Relaxed crystal structures

DyRuB2 (Pnma), relaxed in PBE:
{"group": "Pnma", "cell": {"a": 5.906, "b": 5.317, "c": 6.36}, "sites": [["Dy", "4c", 0.0107, 0.25, 0.663], ["Ru", "4c", 0.1825, 0.25, 0.1821], ["B", "8d", 0.37, 0.0845, 0.4613]]}

DyOsB2 (Pnma), relaxed in PBE:
{"group": "Pnma", "cell": {"a": 5.899, "b": 5.316, "c": 6.381}, "sites": [["Dy", "4c", 0.0099, 0.25, 0.6646], ["Os", "4c", 0.1771, 0.25, 0.1805], ["B", "8d", 0.3635, 0.0824, 0.4604]]}

DyReB2 (Pnma), relaxed in PBE:
{"group": "Pnma", "cell": {"a": 5.922, "b": 5.304, "c": 6.462}, "sites": [["Dy", "4c", 0.0154, 0.25, 0.6621], ["Re", "4c", 0.181, 0.25, 0.1866], ["B", "8d", 0.3677, 0.0763, 0.4651]]}

DyRuSi (Pnma), relaxed in PBE:
{"group": "Pnma", "cell": {"a": 6.998, "b": 4.333, "c": 7.109}, "sites": [["Dy", "4c", -0.0144, 0.25, 0.6865], ["Ru", "4c", 0.153, 0.25, 0.067], ["Si", "4c", 0.3048, 0.25, 0.3938]]}

Dy2ReOsB4 (Pmn21), relaxed in PBE:
{"group": "Pmn2_1", "cell": {"a": 5.305, "b": 5.908, "c": 6.432}, "sites": [["Dy", "2a", 0, 0.7623, 0.6634], ["Dy", "2a", 0, 0.2648, 0.8371], ["Re", "2a", 0, 0.9259, 0.1846], ["Os", "2a", 0, 0.4314, 0.3155], ["B", "4b", 0.1705, 0.1161, 0.4638], ["B", "4b", 0.1695, 0.6163, 0.037]]}

Dy2ReOsB4 (Pmc21), relaxed in PBE:
{"group": "Pmc2_1", "cell": {"a": 5.308, "b": 6.427, "c": 5.907}, "sites": [["Dy", "2a", 0, 0.4126, 0.0127], ["Dy", "2b", 0.5, 0.0873, 0.987], ["Re", "2a", 0, 0.9339, 0.178], ["Os", "2b", 0.5, 0.5641, 0.8201], ["B", "4c", 0.1715, 0.2124, 0.3666], ["B", "4c", 0.33, 0.2872, 0.6333]]}

Dy2WOsB4 (Pmn21), relaxed in PBE:
{"group": "Pmn2_1", "cell": {"a": 5.324, "b": 5.932, "c": 6.491}, "sites": [["Dy", "2a", 0, 0.763, 0.6621], ["Dy", "2a", 0, 0.2684, 0.8354], ["W", "2a", 0, 0.9269, 0.1853], ["Os", "2a", 0, 0.4372, 0.3109], ["B", "4b", 0.1709, 0.1212, 0.467], ["B", "4b", 0.1723, 0.616, 0.0323]]}

DyCoB2 (Pnma), relaxed in PBE:
{"group": "Pnma", "cell": {"a": 5.801, "b": 5.22, "c": 6.054}, "sites": [["Dy", "4c", 0.003, 0.25, 0.6543], ["Co", "4c", 0.1816, 0.25, 0.1744], ["B", "8d", 0.3744, 0.0876, 0.4568]]}
